Relaxed structures: I-4 ZnAl2Te4(100) on P63/mmc InGaO3(11-20)

1 cell of ZnAl2Te4(100) on 1 of InGaO3(11-20), with [010] along [1-100]; the film is strained by +1.6% and −4.2% in the plane and +1.4% along its normal. The learned potential PET-MAD placed the film on the substrate, for up to three pairs of terminations. DFT then relaxed up to 6 Å on each side of the interface, with the rest of the substrate held and the rest of the film rigid, and the same atoms of each slab alone.

The interface (12 Al, 22 Ga, 22 In, 66 O, 24 Te and 6 Zn atoms), relaxed in r2SCAN+rVV10:
152
Lattice="5.753 0 0 0 12.0271 0 0 0 51.2" pbc="T T F"
O 4.141 1.071 6.935
O 3.847 4.84 6.886
O 1.613 7.084 6.934
O 1.907 10.853 6.89
O 0.245 3.335 6.993
O 5.511 9.346 6.992
In 0.028 5.654 7.091
In 5.726 11.667 7.091
Ga 4.187 2.96 7.167
Ga 1.568 8.974 7.167
In 2.872 0.064 8.51
O 0.965 1.006 8.531
In 2.881 6.08 8.509
O 4.788 7.021 8.53
O 2.98 2.9 8.635
Ga 1.085 2.981 8.622
O 2.774 8.911 8.635
Ga 4.669 8.995 8.621
O 1.109 4.961 8.796
O 4.646 10.973 8.795
In 5.741 0.053 10.302
O 3.823 1.057 10.306
O 0.05 2.939 10.256
Ga 3.882 3.018 10.317
O 3.876 4.973 10.251
In 0.012 6.068 10.301
O 1.93 7.071 10.305
Ga 1.872 9.032 10.317
O 5.703 8.95 10.256
O 1.877 10.986 10.251
In 2.877 0 11.938
O 0.959 1.052 11.938
Ga 0.959 3.007 11.938
O 2.877 3.007 11.938
O 0.959 4.962 11.938
In 2.877 6.014 11.938
O 4.794 7.065 11.938
O 2.877 9.02 11.938
Ga 4.794 9.02 11.938
O 4.794 10.976 11.938
In 0 0 13.599
O 3.835 1.052 13.599
O 0 3.007 13.599
Ga 3.835 3.007 13.599
O 3.835 4.962 13.599
In 0 6.014 13.599
O 1.918 7.065 13.599
O 0 9.02 13.599
Ga 1.918 9.02 13.599
O 1.918 10.976 13.599
In 2.877 0 15.26
O 0.959 1.052 15.26
Ga 0.959 3.007 15.26
O 2.877 3.007 15.26
O 0.959 4.962 15.26
In 2.877 6.014 15.26
O 4.794 7.065 15.26
O 2.877 9.02 15.26
Ga 4.794 9.02 15.26
O 4.794 10.976 15.26
In 0 0 16.921
O 3.835 1.052 16.921
O 0 3.007 16.921
Ga 3.835 3.007 16.921
O 3.835 4.962 16.921
In 0 6.014 16.921
O 1.918 7.065 16.921
O 0 9.02 16.921
Ga 1.918 9.02 16.921
O 1.918 10.976 16.921
In 2.877 0 18.581
O 0.959 1.052 18.581
Ga 0.959 3.007 18.581
O 2.877 3.007 18.581
O 0.959 4.962 18.581
In 2.877 6.014 18.581
O 4.794 7.065 18.581
O 2.877 9.02 18.581
Ga 4.794 9.02 18.581
O 4.794 10.976 18.581
In 5.744 0.041 20.206
O 3.832 1.066 20.21
Ga 3.872 3.018 20.204
In 0.007 6.045 20.246
O 1.924 7.064 20.229
Ga 1.879 9.031 20.198
O 0.046 2.974 20.264
O 3.857 4.969 20.28
O 5.715 8.96 20.255
O 1.884 10.983 20.257
O 4.653 10.979 21.721
O 1.054 4.981 21.848
O 2.941 2.879 21.872
Ga 1.05 2.986 21.906
O 2.8 8.956 21.86
Ga 4.69 9.009 21.882
In 2.868 0.067 21.988
O 0.952 0.992 21.958
In 2.876 6.084 22.005
O 4.793 7.045 22.002
Ga 4.149 2.929 23.331
Ga 1.63 9.024 23.349
In 5.726 11.703 23.403
O 0.196 3.176 23.527
In 0.011 5.787 23.546
O 5.557 9.368 23.501
O 4.087 1.039 23.604
O 3.859 4.816 23.58
O 1.702 7.16 23.591
O 1.917 10.889 23.648
Te 4.377 7.601 25.645
Te 1.839 4.232 25.712
Al 3.183 5.918 27.18
Zn 5.704 8.422 27.612
Al 0.624 3.316 27.714
Te 1.794 1.231 28.728
Te 4.489 10.475 28.768
Te 4.594 4.548 29.033
Te 1.696 7.194 29.021
Zn 3.133 2.84 30.399
Al 3.143 8.884 30.386
Al 0.261 11.879 30.399
Te 4.668 7.29 31.839
Te 1.599 4.452 31.855
Te 4.487 1.276 32.007
Te 1.811 10.466 31.989
Al 0.264 2.854 33.442
Al 3.139 5.872 33.445
Zn 0.267 8.89 33.443
Te 1.792 1.276 34.884
Te 4.475 10.466 34.9
Te 4.687 4.452 35.034
Te 1.611 7.29 35.053
Zn 3.143 2.877 36.489
Al 3.14 8.867 36.487
Al 0.262 11.886 36.491
Te 1.599 4.452 37.946
Te 4.668 7.29 37.929
Te 4.487 1.276 38.098
Te 1.811 10.466 38.08
Al 0.27 2.862 39.534
Al 3.148 5.86 39.531
Zn 0.258 8.869 39.531
Te 1.716 1.184 40.921
Te 4.564 10.571 40.923
Te 4.686 4.454 41.152
Te 1.605 7.25 41.19
Al 2.739 9.34 42.197
Zn 3.534 2.384 42.286
Al 0.227 11.952 42.78
Te 1.625 10.291 44.223
Te 4.647 1.441 44.315

The strained slab of I-4 ZnAl2Te4(100) alone (12 Al, 24 Te and 6 Zn atoms), relaxed in r2SCAN+rVV10:
42
Lattice="5.753 0 0 0 12.0271 0 0 0 32" pbc="T T F"
Te 4.494 7.486 6.645
Te 1.789 4.264 6.738
Al 3.181 5.942 8.166
Zn 5.653 8.388 8.665
Al 0.66 3.326 8.754
Te 1.801 1.234 9.772
Te 4.488 10.467 9.81
Te 4.59 4.549 10.028
Te 1.702 7.185 10.045
Zn 3.154 2.851 11.433
Al 3.139 8.874 11.421
Al 0.262 11.873 11.434
Te 1.605 4.452 12.886
Te 4.674 7.289 12.87
Te 4.493 1.275 13.039
Te 1.816 10.465 13.02
Al 0.27 2.853 14.473
Al 3.144 5.872 14.477
Zn 0.272 8.889 14.475
Te 1.797 1.275 15.916
Te 4.481 10.465 15.932
Te 4.693 4.452 16.066
Te 1.617 7.289 16.084
Zn 3.149 2.876 17.52
Al 3.146 8.867 17.519
Al 0.268 11.885 17.522
Te 1.605 4.452 18.977
Te 4.674 7.289 18.961
Te 4.493 1.275 19.13
Te 1.816 10.465 19.111
Al 0.276 2.861 20.566
Al 3.154 5.859 20.562
Zn 0.264 8.868 20.563
Te 1.722 1.183 21.953
Te 4.569 10.57 21.954
Te 4.692 4.453 22.183
Te 1.611 7.249 22.221
Al 2.744 9.339 23.229
Zn 3.54 2.384 23.317
Al 0.233 11.951 23.812
Te 4.653 1.441 25.346
Te 1.631 10.29 25.255
